Relaxed structures: amorphous SiO2/HfO2 with an oxide layer of 75% Be and 25% La

Each slab has the added oxide between SiO2 below and HfO2 above. Learned potentials melted, quenched and relaxed it. DFT then relaxed only its middle, for up to 12 steps.

A slab (Be6Hf24La2O105Si24), relaxed in r2SCAN:
161
Lattice="10.5 0 0 0 10.5 0 0 0 28" pbc="T T F"
O 5.676 0.878 5.103
O 5.989 3.707 5.235
O 4.788 8.552 5.318
O 7.83 5.786 5.51
O 5.156 6.067 5.865
Si 5.198 10.013 5.922
Si 5.959 2.256 5.985
Si 6.423 5.077 6.011
O -0.001 6.681 5.957
O 2.629 6.923 5.997
Si 4.192 7.309 6.225
O 2.158 2.069 6.379
O 1.403 4.589 6.374
Si 8.938 6.659 6.365
O 8.448 8.192 6.358
O 8.978 0.225 6.593
O 7.445 2.252 6.608
O 3.774 10.405 6.591
Si 1.363 6.176 6.697
O 10.113 2.678 6.901
O 6.44 9.789 6.943
O 4.737 2.256 7.085
Si 1.163 3.161 7.061
Si 3.377 1.341 7.175
Si 8.837 1.728 7.205
Si 8.029 9.513 7.151
O 6.666 4.734 7.605
O 4.245 7.67 7.822
O 8.926 6.031 7.875
O 1.363 6.406 8.325
O 6.693 7.176 8.446
O 1.645 3.34 8.616
Si 7.486 5.762 8.559
O 2.813 1.052 8.672
O 8.643 1.626 8.813
O 8.263 9.516 8.761
Si 5.213 7.354 9.063
Si 2.407 2.324 9.599
Si 8.358 0.339 9.78
O 4.826 5.859 9.769
Si 1.364 6.543 9.912
O 3.639 3.294 10.06
O 7.84 5.373 10.1
O 4.997 8.451 10.214
O 10.371 6.067 10.279
O 1.762 8.067 10.365
O 6.946 0.616 10.573
Si 3.856 4.826 10.608
O 2.406 5.531 10.633
O 1.444 1.618 10.651
O 9.576 0.304 10.873
Si 8.938 6.292 10.916
O 8.371 7.762 11.18
Si 0.438 0.821 11.627
Si 4.931 8.464 11.828
Si 6.086 0.841 11.948
O 4.879 1.914 11.979
Si 1.756 8.428 11.977
O 4.388 4.497 12.15
O 1.198 9.945 12.153
O 5.398 9.916 12.319
O 3.399 8.219 12.443
O 9.076 5.85 12.542
O 0.897 7.146 12.453
O 5.811 7.314 12.522
O 0.088 1.968 12.736
O 2.469 2.8 12.894
Si 4.063 3.004 12.898
O 7.126 1.225 13.121
Hf 7.703 7.536 13.136
O 0.686 4.676 13.368
Si 0.025 6.14 13.386
Si 1.005 3.067 13.584
Be 7.984 0.124 13.87
O 7.849 9.17 14.066
Be 3.416 7.809 14.178
Be 7.877 2.135 14.284
O 4.563 3.083 14.407
O 2.042 8.217 14.452
O 10.123 7.071 14.641
O 8.825 1.009 14.688
La 5.711 5.069 14.687
O 7.396 6.521 14.772
O 0.861 2.839 15.134
O 7.52 3.319 15.104
O 4.409 7.308 15.208
O 0.806 10.486 15.29
Be 9.864 0.552 15.717
Be 2.105 0.402 15.907
Hf 0.754 8.418 15.873
La 7.834 8.108 16.58
O 2.677 9.676 16.711
O 9.524 9.697 16.652
O 2.578 1.615 16.759
O 9.582 1.684 16.919
O 5.784 4.299 16.889
O 5.982 1.715 16.979
O 2.577 4.191 17.01
O 5.783 9.287 16.958
Hf 7.821 2.857 17.11
O 9.556 4.222 17.055
Hf 4.051 8.176 17.066
Hf 0.776 2.92 17.167
Hf 4.251 2.788 17.292
O 2.059 7.306 17.27
O 10.027 7.268 17.34
O 4.397 6.527 18.202
O 7.624 6.45 18.222
Be 0.764 7.686 18.343
Hf 6.057 0.17 18.444
Hf 9.489 0.171 18.484
Hf 2.478 5.503 18.518
Hf 9.546 5.578 18.506
Hf 2.525 0.193 18.558
O 0.815 1.294 18.618
O 7.795 1.313 18.586
Hf 6.027 5.336 18.584
O 4.227 1.317 18.728
O 0.822 4.044 18.916
O 7.658 3.977 18.899
O 0.785 9.192 18.888
O 4.113 9.226 18.94
O 7.788 9.334 18.893
O 4.261 4.012 18.977
O 0.794 6.465 19.251
O 2.503 5.145 20.604
O 6.001 5.148 20.604
O 9.494 5.149 20.605
O 2.502 10.395 20.605
O 6.002 10.399 20.605
O 9.495 10.4 20.606
O 2.507 2.619 20.796
O 6.007 2.622 20.802
O 9.506 2.624 20.802
O 2.508 7.87 20.797
O 6.008 7.872 20.802
O 9.505 7.874 20.802
Hf 0.757 3.736 21.088
Hf 4.257 3.737 21.088
Hf 7.755 3.739 21.091
Hf 0.757 8.986 21.089
Hf 4.258 8.986 21.09
Hf 7.755 8.989 21.093
Hf 2.507 1.15 22.188
Hf 6.007 1.151 22.191
Hf 9.506 1.153 22.191
Hf 2.507 6.399 22.187
Hf 6.007 6.399 22.19
Hf 9.506 6.402 22.19
O 0.759 2.298 22.615
O 4.255 2.298 22.615
O 7.758 2.301 22.617
O 0.753 5.107 22.556
O 4.256 5.106 22.56
O 7.752 5.109 22.563
O 0.759 7.547 22.614
O 4.256 7.548 22.616
O 7.758 7.551 22.617
O 0.753 10.357 22.558
O 4.257 10.357 22.561
O 7.752 10.36 22.566

A slab (Be6Hf24La2O105Si24), relaxed in r2SCAN:
161
Lattice="10.5 0 0 0 10.5 0 0 0 28" pbc="T T F"
O 1.223 1.496 5.283
O 0.797 4.043 5.276
O 8.543 4.627 5.252
O 10.306 6.548 5.274
O 5.775 4.204 5.513
O 3.434 2.932 5.567
O 0.224 9.252 5.612
Si 10.056 5 5.756
Si 1.808 2.898 5.892
Si 1.114 0.074 6.064
Si 7.151 4.893 6.076
O 6.842 6.506 6.108
O 2.092 7.518 6.104
O 2.669 10.062 6.118
Si 0.482 7.724 6.156
O 4.549 8.046 6.414
Si 4.738 3.371 6.47
Si 3.081 8.616 6.752
Si 5.918 7.465 7.045
O 5.706 2.26 7.24
O 0.391 0.531 7.433
O 10.038 4.964 7.388
O 1.788 3.089 7.53
O 7.397 4.171 7.523
O 6.677 8.809 7.527
O 8.363 1.619 7.618
O 4.088 4.281 7.666
O 0.072 7.45 7.732
Si 7.131 2.637 8.007
Si 9.507 0.617 8.24
O 5.611 6.534 8.337
O 2.691 8.867 8.317
O 8.942 9.605 8.345
Si 2.647 4.184 8.402
O 1.87 5.605 8.392
Si 0.286 5.98 8.412
Si 7.537 9.067 8.873
O 6.66 2.535 9.566
Si 6.601 6.381 9.64
O 7.578 5.113 9.749
O 7.664 7.642 9.674
O 9.704 1.009 9.803
O 10.096 5.908 9.898
Si 2.965 9.082 9.897
O 2.913 4.198 9.997
O 6.942 10.057 9.969
O 1.982 10.261 10.19
O 1.322 2.313 10.337
O 4.013 2.039 10.368
O 4.505 9.44 10.365
O 9.445 3.42 10.553
Si 8.935 4.921 10.612
Si 5.553 2.402 10.742
O 2.638 7.646 10.68
Si 10.303 2.076 10.86
Si 2.715 2.865 10.88
O 5.694 6.378 10.957
Si 5.793 10.049 11.12
O 5.887 1.09 11.629
O 5.515 3.788 11.603
Be 1.582 10.496 11.588
Si 5.276 5.32 12.104
O 8.663 5.472 12.086
La 9.723 7.712 12.126
Si 2.657 6.993 12.152
O 0.684 9.401 12.222
O 10.456 1.672 12.395
O 3.756 5.802 12.443
O 6.17 9.136 12.419
O 2.6 3.268 12.464
O 1.318 6.094 12.52
O 2.591 0.543 12.65
Be 1.695 4.527 12.936
O 2.896 8.087 13.321
Be 2.977 1.843 13.51
O 6.031 5.492 13.502
O 8.57 9.159 13.571
O 8.759 3.099 13.818
Si 6.998 9.437 13.814
Hf 1.714 9.807 14.002
O 6.881 0.529 14.099
O 0.802 4.305 14.141
Hf 7.756 4.672 14.177
O 4.372 1.77 14.309
Hf 10.491 2.352 14.438
O 8.835 6.405 14.43
O 0.358 8.138 14.444
O 1.991 1.765 14.764
Be 9.634 9.271 14.769
Si 5.852 1.514 14.862
O 10.49 0.127 15.007
Hf 0.415 6.184 14.998
O 6.503 8.411 15.008
O 6.458 2.979 15.249
La 4.137 7.287 15.202
O 3.112 9.75 15.451
O 2.015 6.375 16.143
O 5.519 0.564 16.178
O 9.047 8.961 16.228
Hf 3.253 1.072 16.336
O 10.169 3.134 16.295
O 7.734 4.999 16.268
Hf 8.039 7.304 16.283
O 5.039 5.477 16.54
O 9.908 6.281 16.739
Hf 6.082 3.785 17.191
Hf 0.135 10.089 17.231
O 1.611 0.867 17.276
O 4.298 8.125 17.358
Hf 9.183 4.174 17.534
Hf 5.648 9.684 17.605
O 4.543 2.6 17.668
O 6.762 7.807 17.719
O 7.795 2.753 17.97
O 0.881 8.431 17.964
Hf 1.293 6.544 18.162
O 4.025 0.206 18.327
Hf 4.995 6.5 18.304
O 9.559 0.432 18.548
O 6.827 0.274 18.736
O 6.469 5.113 18.705
O 3.132 5.784 18.708
Be 8.189 1.275 18.783
Be 4.615 1.559 18.824
O 10.441 5.109 18.779
O 1.407 1.47 20.387
O 4.914 1.467 20.382
O 8.419 1.467 20.382
O 1.417 6.722 20.396
O 4.923 6.722 20.387
O 8.418 6.72 20.391
O 1.414 4.196 20.585
O 4.917 4.194 20.573
O 8.417 4.192 20.582
O 1.412 9.442 20.588
O 4.913 9.442 20.581
O 8.417 9.439 20.583
Hf 3.163 0.059 20.87
Hf 6.666 0.056 20.864
Hf 10.163 0.059 20.871
Hf 3.168 5.312 20.871
Hf 6.667 5.311 20.87
Hf 10.165 5.312 20.877
Hf 1.413 2.724 21.972
Hf 4.915 2.724 21.964
Hf 8.414 2.719 21.968
Hf 1.414 7.975 21.981
Hf 4.916 7.973 21.974
Hf 8.415 7.972 21.978
O 3.163 1.432 22.338
O 6.666 1.428 22.334
O 10.161 1.429 22.345
O 3.173 6.681 22.346
O 6.666 6.678 22.347
O 3.168 3.872 22.393
O 6.662 3.87 22.394
O 10.163 3.871 22.401
O 10.164 6.679 22.353
O 3.164 9.123 22.402
O 6.665 9.121 22.398
O 10.163 9.123 22.406

A slab (Be6Hf24La2O105Si24), relaxed in r2SCAN:
161
Lattice="10.5 0 0 0 10.5 0 0 0 28" pbc="T T F"
O 4.267 8.167 5.235
O 5.078 5.465 5.288
O 4.216 2.88 5.363
O 3.462 0.288 5.478
O 9.48 2.924 5.675
O 6.843 3.628 5.727
O 1.594 2.156 5.757
Si 5.203 6.975 5.914
O 1.657 8.867 5.874
Si 3.172 1.799 6.034
Si 5.261 3.991 5.988
O 6.788 7.422 6.016
Si 3.259 9.254 5.985
O 10.28 0.239 6.11
O 8.656 5.58 6.197
O 9.494 8.159 6.246
Si 0.085 1.847 6.306
Si 8.335 3.964 6.302
Si 0.212 9.227 6.597
Si 8.275 7.118 6.678
O 4.516 6.729 7.354
O 3.427 1.845 7.645
O 4.916 3.97 7.6
O 3.715 9.208 7.555
O 0.013 2.103 7.907
O 8.313 3.641 7.882
O 0.502 9.185 8.216
O 8.092 7.309 8.298
Si 3.869 7.798 8.353
Si 4.4 2.756 8.573
Si 9.313 2.744 8.776
O 2.362 7.375 8.781
O 5.733 1.923 8.968
Si 1.033 8.076 9.275
O 8.343 1.667 9.525
O 10.334 7.041 9.588
O 9.981 3.799 9.83
Si 8.745 7.308 9.773
O 4.657 7.934 9.773
O 3.548 3.016 9.918
Si 6.882 2.168 10.063
O 7.067 3.69 10.543
O 8.576 8.775 10.517
O 1.5 8.776 10.628
O 8.092 6.144 10.652
O 5.467 5.669 10.761
O 2.654 0.62 11.117
Si 2.793 2.264 11.144
O 1.264 2.693 11.246
Si 0.313 3.992 11.209
Si 6.925 5.154 11.205
Si 4.792 7.104 11.193
O 10.424 0.124 11.296
O 6.394 1.277 11.313
O 1.327 5.246 11.348
Si 1.462 10.097 11.521
Si 9.204 9.648 11.716
O 3.344 6.746 11.825
O 5.725 7.755 12.322
O 3.623 2.527 12.492
O 9.812 4.06 12.468
Si 2.142 5.97 12.572
O 8.198 0.079 12.654
Si 6.969 1.208 12.8
O 7.083 5.112 12.828
O 9.658 8.706 12.991
O 1.696 9.535 13.024
Be 0.711 8.317 13.29
O 1.199 6.924 13.427
O 7.432 2.541 13.475
Be 3.528 3.511 13.644
O 5.815 0.527 13.742
O 2.715 4.827 13.662
O 1.173 1.525 14.008
Hf 8.604 4.135 13.955
Be 8.767 9.637 14.033
La 3.216 0.673 14.17
La 6.366 6.886 14.34
O 7.383 9.168 14.653
O 4.082 2.883 14.922
O 8.613 5.891 14.959
Si 6.085 10.037 15.018
O 9.713 10.394 15.029
Si 0.005 1.353 15.05
O 9.518 2.661 15.1
O 4.091 6.456 15.062
O 4.688 9.173 15.1
Be 3.068 5.333 15.188
Be 3.964 7.691 15.918
O 6.009 0.297 16.437
O 2.626 4.543 16.504
O 0.548 1.4 16.594
O 0.043 7.929 16.711
O 2.765 8.412 16.66
O 3.247 0.979 16.794
Hf 4.101 3.116 16.916
O 7.982 4.331 16.868
O 0.032 4.575 16.872
O 7.997 7.991 16.875
Hf 9.337 6.238 16.972
O 8.486 1.008 17.079
Hf 9.374 9.589 17.098
O 5.092 4.858 17.217
O 5.08 7.707 17.166
Hf 9.45 2.877 17.291
Hf 4.264 9.741 17.343
Be 4.563 6.22 18.019
O 5.732 2.546 18.065
Hf 1.549 8.025 18.249
Hf 1.686 1.117 18.318
Hf 1.551 4.636 18.29
O 0.472 9.87 18.325
Hf 6.96 0.958 18.371
Hf 6.721 4.479 18.416
Hf 6.739 7.923 18.472
O 0.471 6.334 18.558
O 0.457 2.787 18.674
O 2.981 2.864 18.673
O 8.231 6.2 18.729
O 3.062 6.299 18.681
O 5.701 9.78 18.732
O 8.242 9.666 18.823
O 8.146 2.769 18.899
O 2.942 9.828 18.855
O 5.751 6.248 19.049
O 1.848 1.025 20.479
O 7.098 1.022 20.479
O 1.848 4.523 20.481
O 7.095 4.524 20.481
O 1.848 8.024 20.478
O 7.098 8.02 20.478
O 4.375 1.024 20.68
O 9.628 1.021 20.679
O 4.376 4.527 20.679
O 9.626 4.519 20.68
O 4.377 8.025 20.677
O 9.626 8.022 20.677
Hf 3.265 2.775 20.964
Hf 8.515 2.77 20.965
Hf 3.264 6.276 20.964
Hf 8.515 6.271 20.963
Hf 3.265 9.773 20.964
Hf 8.516 9.772 20.964
Hf 0.604 1.02 22.067
Hf 5.851 1.023 22.066
Hf 0.602 4.519 22.066
Hf 5.85 4.524 22.067
Hf 0.601 8.02 22.065
Hf 5.853 8.023 22.065
O 1.899 2.771 22.437
O 7.146 2.772 22.436
O 1.899 6.274 22.438
O 7.15 6.275 22.438
O 1.899 9.772 22.437
O 7.148 9.775 22.435
O 4.705 2.776 22.492
O 9.958 2.769 22.491
O 4.708 6.276 22.491
O 9.959 6.27 22.489
O 4.707 9.773 22.491
O 9.958 9.77 22.491

A slab (Be6Hf24La2O105Si24), relaxed in r2SCAN:
161
Lattice="10.5 0 0 0 10.5 0 0 0 28" pbc="T T F"
O 6.141 0.869 5.197
O 4.824 8.987 5.318
O 6.362 3.542 5.424
O 5.346 5.989 5.375
O 8.602 1.873 5.484
O 3.577 0.885 5.817
Si 7.016 2.098 5.824
Si 4.957 0.007 5.925
O 10.083 3.88 5.947
O 0.947 1.643 5.958
O 9.335 6.486 6.008
Si 5.143 7.518 5.985
O 1.465 5.712 6.051
Si 9.977 2.309 6.293
Si 5.979 4.816 6.354
Si 10.425 5.354 6.503
O 6.708 7.78 6.465
Si 2.174 0.802 6.638
O 1.809 9.721 6.61
O 3.753 7.246 6.848
Si 7.979 6.825 6.883
O 7.331 5.355 7.073
Si 2.366 6.455 7.202
O 6.782 2.084 7.437
O 5.356 10.391 7.523
O 5.014 4.557 7.634
O 1.222 7.476 7.747
O 9.706 1.882 7.839
Si 1.21 9.049 7.957
O 10.347 5.186 8.119
O 2.41 1.189 8.234
O 8.545 7.534 8.203
O 10.334 9.829 8.233
Si 6.513 0.741 8.294
O 2.702 5.34 8.329
O 7.905 10.429 8.312
Si 9.359 0.531 8.674
Si 4.13 4.897 8.95
O 2.089 9.375 9.296
Si 2.479 0.409 9.664
Si 10.488 5.016 9.708
O 6.152 1.16 9.79
Si 8.575 7.265 9.788
O 3.864 3.596 9.915
O 4.587 6.082 9.995
O 0.024 3.471 10.139
O 9.443 1.034 10.207
O 9.201 5.83 10.234
O 9.406 8.512 10.404
O 3.856 0.304 10.456
O 1.232 5.729 10.467
O 1.493 1.267 10.606
O 7.163 7.152 10.553
Si 0.09 2.024 10.826
Si 5.26 0.773 11.084
Si 3.976 3.429 11.528
Si 4.453 6.249 11.636
O 4.994 2.198 11.9
Si 1.371 6.354 11.952
Si 9.68 8.63 12.01
O 2.956 6.646 12.115
O 5.917 10.288 12.115
O 4.786 4.719 12.166
Si 7.128 7.07 12.193
O 0.479 7.667 12.208
O 10.228 2.11 12.402
O 5.5 7.233 12.371
O 2.734 3.256 12.515
O 10.13 10.005 12.624
Be 9.382 0.786 12.69
O 8.235 8.181 12.68
O 7.583 5.752 13.002
O 0.721 5.372 13.09
Be 6.621 0.317 13.345
O 8.011 0.962 13.287
Be 6.929 4.869 14.041
Be 10.061 5.908 13.957
La 1.052 3.141 14.176
Be 8.133 2.094 14.255
O 7.415 3.43 14.412
La 4.605 2.891 14.497
O 5.905 0.735 14.675
O 2.664 1.441 14.776
O 10.005 7.288 14.764
O 2.005 8.868 14.816
O 9.626 4.853 15.004
O 5.83 5.183 15.121
O 9.35 2.189 15.297
Si 0.626 8.289 15.353
Be 8.62 3.7 15.461
O 2.723 4.457 15.546
Hf 2.366 10.496 16.031
O 0.13 9.597 16.221
O 4.208 9.699 16.488
Hf 5.948 0.349 16.606
O 7.817 9.823 16.614
O 4.602 1.968 16.674
Hf 9.511 6.03 16.708
O 7.722 7.084 16.738
O 0.94 7.244 16.682
Hf 9.354 0.732 16.922
O 0.885 1.497 16.897
Hf 6.063 5.894 16.918
O 4.197 6.786 16.928
O 7.519 1.746 16.963
O 8.178 4.461 16.987
Hf 2.414 5.667 17.029
O 0.451 4.727 17.445
O 2.312 9.578 18.049
O 5.791 4.282 18.092
Hf 4.147 8.431 18.207
Hf 0.972 2.935 18.308
O 2.755 4.249 18.349
Hf 7.705 8.539 18.252
O 5.919 9.55 18.331
Hf 4.256 2.884 18.385
Hf 7.517 3.088 18.359
Hf 0.664 8.543 18.419
O 9.493 2.159 18.637
O 9.537 7.08 18.643
O 9.511 9.766 18.556
O 2.426 7.123 18.825
O 6.054 7.094 18.766
O 2.576 1.791 18.871
O 5.97 1.83 18.913
O 7.756 8.272 20.448
O 0.754 3.022 20.456
O 4.248 3.025 20.454
O 7.756 3.022 20.453
O 0.753 8.272 20.451
O 4.248 8.274 20.451
O 0.757 0.495 20.645
O 4.256 0.499 20.645
O 7.757 0.497 20.647
O 0.759 5.744 20.647
O 4.256 5.748 20.646
O 7.758 5.746 20.64
Hf 2.506 1.616 20.938
Hf 6.008 1.614 20.937
Hf 9.508 1.614 20.938
Hf 2.506 6.865 20.937
Hf 6.008 6.864 20.932
Hf 9.509 6.863 20.934
Hf 0.757 4.279 22.04
Hf 4.256 4.282 22.037
Hf 7.758 4.28 22.033
Hf 0.756 9.527 22.036
Hf 4.256 9.531 22.035
Hf 7.757 9.526 22.034
O 2.506 2.989 22.41
O 6.006 2.989 22.405
O 9.507 2.986 22.409
O 2.504 8.238 22.406
O 6.007 8.238 22.4
O 9.506 8.235 22.403
O 2.508 0.18 22.465
O 6.006 0.178 22.463
O 9.508 0.177 22.465
O 2.509 5.431 22.467
O 6.01 5.43 22.461
O 9.506 5.429 22.463

A slab (Be6Hf24La2O105Si24), relaxed in r2SCAN:
161
Lattice="10.5 0 0 0 10.5 0 0 0 28" pbc="T T F"
O 1.266 4.502 5.181
O 0.423 7.21 5.29
O 9.204 5.132 5.358
O 2.024 1.841 5.507
O 6.231 4.824 5.546
O 7.524 7.031 5.615
O 1.295 9.807 5.574
Si 0.225 5.643 5.746
O 9.134 9.117 5.729
O 6.347 9.361 5.696
O 3.734 3.728 5.89
Si 2.143 3.384 6.01
Si 7.704 5.474 5.953
Si 0.193 8.676 6.015
O 3.873 10.435 6.098
Si 2.305 0.413 6.24
Si 7.675 8.526 6.176
Si 4.957 4.532 6.575
Si 5.14 9.681 6.771
O 4.251 5.845 7.213
O 0.579 5.734 7.34
O 7.866 5.01 7.501
O 4.654 8.32 7.511
O 1.551 3.405 7.552
O 0.396 8.59 7.606
O 2.048 0.667 7.824
O 5.615 3.677 7.791
O 7.579 8.41 7.802
O 5.914 10.472 7.973
O 7.849 2.363 8.241
Si 7.139 3.821 8.321
Si 4.088 7.032 8.3
Si 1.022 4.642 8.464
O 2.556 7.418 8.651
Si 7.001 9.549 8.796
Si 1.189 8.236 8.954
O 8.36 10.441 9.05
Si 2.291 0.416 9.366
O 10.165 4.696 9.408
Si 8.36 1.484 9.508
O 2.18 4.973 9.493
O 3.844 0.786 9.641
O 4.75 6.702 9.714
O 0.155 7.363 9.821
O 1.616 9.546 9.812
O 7.156 4.064 9.948
O 9.847 1.984 9.975
O 6.478 8.947 10.171
Si 9.905 6.028 10.325
O 8.28 6.237 10.366
O 1.854 1.472 10.62
O 7.233 1.468 10.685
Si 3.736 1.855 10.876
Be 2.578 4.502 10.881
O 3.661 3.39 10.956
Si 0.415 2.21 11.194
Si 7.316 5.149 11.156
Si 4.634 6.488 11.32
O 1.008 3.641 11.629
O 5.812 5.454 11.611
Si 6.531 8.62 11.75
O 4.813 1.245 11.889
O 3.244 5.851 11.898
O 10.263 5.905 11.913
Si 6.414 1.111 12.008
O 5.088 7.895 12.046
O 10.302 1.375 12.405
O 7.772 7.811 12.357
O 6.692 10.079 12.522
O 8.01 5.069 12.646
Be 8.89 6.569 12.65
Be 0.45 4.67 12.758
O 6.921 2.181 13.095
Be 2.932 5.701 13.462
O 1.591 5.046 13.825
O 2.939 1.087 13.911
O 9.974 3.75 14.023
O 2.657 8.755 14.072
O 9.257 6.818 14.151
Hf 9.758 1.594 14.274
O 3.94 6.056 14.638
O 10.332 10.146 14.569
Si 6.795 2.18 14.725
La 8.054 8.782 14.672
Hf 8.459 5.114 14.806
Hf 1.799 10.236 14.94
O 7.951 1.1 15.122
O 5.316 1.667 15.15
Si 3.706 1.893 15.064
O 7.171 3.629 15.236
O 5.5 9.072 15.223
O 3.289 3.436 15.251
O 0.833 1.945 15.368
Hf 3.919 7.947 15.371
Hf 1.087 3.986 15.503
Be 3.845 4.895 15.821
O 7.274 6.471 15.879
O 3.175 1.02 16.391
O 9.768 4.723 16.415
O 2.377 5.295 16.614
O 2.38 9.047 16.606
O 7.995 9.292 16.837
O 5.13 4.737 16.859
O 4.715 7.723 17.328
La 5.647 10.085 17.438
Hf 6.234 6.441 17.501
O 1.227 3.079 17.663
O 6.316 1.957 17.912
O 8.971 2.346 18.134
Hf 2.349 1.455 18.172
Be 7.756 1.487 18.301
Hf 9.28 4.184 18.334
O 0.148 8.088 18.378
Hf 5.481 3.633 18.504
Hf 2.287 4.617 18.479
Hf 1.868 8.915 18.543
O 7.308 4.824 18.645
Hf 8.765 8.814 18.561
O 3.622 2.873 18.681
O 0.873 0.137 18.791
O 7.417 7.467 18.774
O 3.624 10.46 18.887
O 7.641 0.084 18.995
O 0.439 5.248 19.022
O 4.069 5.394 19.062
O 2.189 4.038 20.618
O 5.692 4.03 20.621
O 9.188 4.034 20.618
O 2.184 9.284 20.617
O 5.69 9.281 20.623
O 9.18 9.284 20.621
O 2.189 1.309 20.819
O 5.689 1.306 20.826
O 9.187 1.309 20.822
O 2.187 6.561 20.803
O 5.686 6.555 20.811
O 9.184 6.558 20.808
Hf 0.436 0.194 21.107
Hf 3.937 0.194 21.113
Hf 7.438 0.192 21.114
Hf 0.435 5.444 21.096
Hf 3.935 5.442 21.101
Hf 7.436 5.439 21.101
Hf 2.189 2.78 22.203
Hf 5.691 2.777 22.208
Hf 9.191 2.78 22.206
Hf 2.185 8.025 22.197
Hf 5.687 8.022 22.201
Hf 9.185 8.023 22.2
O 0.44 1.629 22.634
O 3.938 1.628 22.64
O 7.44 1.626 22.642
O 0.438 4.069 22.569
O 3.936 4.068 22.573
O 7.441 4.067 22.576
O 0.437 6.873 22.623
O 3.933 6.873 22.627
O 7.436 6.871 22.628
O 0.432 9.314 22.572
O 3.932 9.313 22.575
O 7.434 9.311 22.581

A slab (Be6Hf24La2O105Si24), relaxed in r2SCAN:
161
Lattice="10.5 0 0 0 10.5 0 0 0 28" pbc="T T F"
O 4.432 2.27 5.159
O 1.666 3.479 5.276
O 6.175 0.134 5.444
O 9.395 3.806 5.503
O 7.003 2.709 5.577
O 8.606 9.774 5.828
Si 5.783 1.675 5.886
Si 3.135 2.977 5.892
O 7.207 5.324 6.119
O 6.801 7.912 6.101
Si 0.353 3.848 6.227
Si 7.929 3.869 6.229
O 0.163 8.031 6.151
Si 7.053 9.508 6.27
O 0.58 0.2 6.384
O 3.737 4.37 6.457
O 2.503 6.864 6.604
Si 10.016 9.482 6.567
O 0.433 5.36 6.844
O 2.725 1.775 6.897
Si 6.63 6.561 7.006
Si 0.928 6.899 7.057
Si 3.577 5.791 7.203
O 5.041 6.431 7.294
Si 1.262 1.297 7.387
O 0.365 2.667 7.374
O 5.627 1.62 7.52
O 8.175 3.65 7.816
O 6.676 9.743 7.843
O 9.646 9.429 8.135
O 7.392 6.573 8.45
Si 6.426 0.661 8.578
O 2.892 5.455 8.634
O 0.65 7.372 8.612
O 1.536 0.612 8.816
O 7.923 1.244 8.841
Si 8.57 2.71 9.116
O 10.115 2.468 9.654
Si 9.661 9.154 9.699
Si 7.711 6.99 9.943
O 5.645 0.354 9.964
Be 0.538 7.125 10.033
O 8.201 8.508 9.984
Si 0.512 1.162 10.072
Si 2.737 5.58 10.251
O 9.833 0.1 10.433
O 7.895 3.439 10.406
O 1.129 5.857 10.547
O 8.762 5.92 10.606
O 3.518 6.913 10.817
O 0.029 8.308 10.762
O 6.462 6.949 10.959
O 1.356 1.367 11.428
O 2.801 4.44 11.384
Si 8.425 4.535 11.463
Si 5.725 10.282 11.501
O 4.66 9.053 11.752
O 7.164 9.871 12.005
Si 4.068 7.625 12.168
O 9.764 4.166 12.293
Hf 1.045 5.088 12.424
O 5.282 1.003 12.497
O 7.168 4.914 12.456
Si 6.669 6.47 12.5
La 9.093 9.245 12.848
O 1.294 9.596 12.822
Si 1.269 0.744 12.952
O 5.101 6.562 12.98
O 0.584 6.948 13.049
O 7.688 2.018 13.389
O 3.006 7.722 13.394
O 7.593 7.295 13.485
O 10.285 1.016 13.583
Si 6.167 1.634 13.697
Si 1.47 8.185 13.669
O 2.417 1.391 13.831
O 2.252 4.856 14.013
O 5.114 2.726 14.309
Hf 9.159 2.302 14.742
La 4.648 4.876 14.884
O 8.286 9.305 14.933
O 6.171 0.674 15.071
O 0.152 3.631 15.067
Be 7.583 7.798 15.085
O 0.871 8.5 15.11
O 3.76 9.763 15.214
Be 6.878 9.782 15.243
Hf 3.731 1.194 15.319
Si 1.549 4.343 15.397
O 7.835 3.665 15.518
O 6.176 8.472 15.666
O 2.736 3.321 15.904
O 8.108 6.584 16.025
Be 8.295 5.013 16.134
O 1.579 5.614 16.393
O 8.657 1.341 16.461
Hf 4.372 8.478 16.53
O 4.549 6.458 16.59
Be 1.037 8.832 16.56
O 2.294 0.895 16.858
O 5.895 4.325 16.948
O 4.709 2.003 16.986
Hf 6.683 2.43 16.967
O 2.352 8.372 17.283
O 9.157 4.913 17.426
O 0.371 9.761 17.691
Hf 2.722 2.698 17.888
Hf 8.715 6.939 17.946
O 8.403 8.835 17.922
Hf 9.001 0.171 18.122
O 4.494 9.601 18.177
O 1.038 3.853 18.336
Hf 5.226 5.566 18.326
Hf 1.902 5.786 18.344
Hf 2.321 10.099 18.393
O 6.891 0.659 18.547
O 3.599 4.345 18.461
O 7.654 3.069 18.567
O 10.272 1.654 18.943
Hf 9.49 3.654 18.879
O 7.029 6.485 18.902
O 0.117 6.653 18.894
Be 5.561 10.44 18.939
O 3.613 6.748 19.001
O 3.413 1.265 19.076
O 1.876 0.013 20.563
O 5.377 0.016 20.562
O 8.883 0.012 20.563
O 1.875 5.262 20.564
O 5.374 5.265 20.562
O 8.883 5.264 20.563
O 1.875 2.541 20.759
O 5.372 2.543 20.756
O 8.873 2.541 20.761
O 1.872 7.79 20.762
O 5.372 7.792 20.759
O 8.869 7.79 20.761
Hf 0.124 1.427 21.046
Hf 3.623 1.429 21.046
Hf 7.122 1.431 21.047
Hf 0.121 6.678 21.049
Hf 3.621 6.68 21.048
Hf 7.12 6.679 21.049
Hf 1.875 4.014 22.148
Hf 5.373 4.015 22.146
Hf 8.876 4.014 22.147
Hf 1.873 9.265 22.148
Hf 5.372 9.265 22.148
Hf 8.873 9.264 22.148
O 0.125 0.058 22.521
O 3.622 0.06 22.519
O 7.125 0.059 22.517
O 0.125 5.309 22.523
O 3.623 5.31 22.521
O 7.124 5.308 22.518
O 0.124 2.868 22.57
O 3.625 2.869 22.572
O 7.121 2.869 22.572
O 0.12 8.118 22.573
O 3.623 8.12 22.573
O 7.119 8.118 22.576
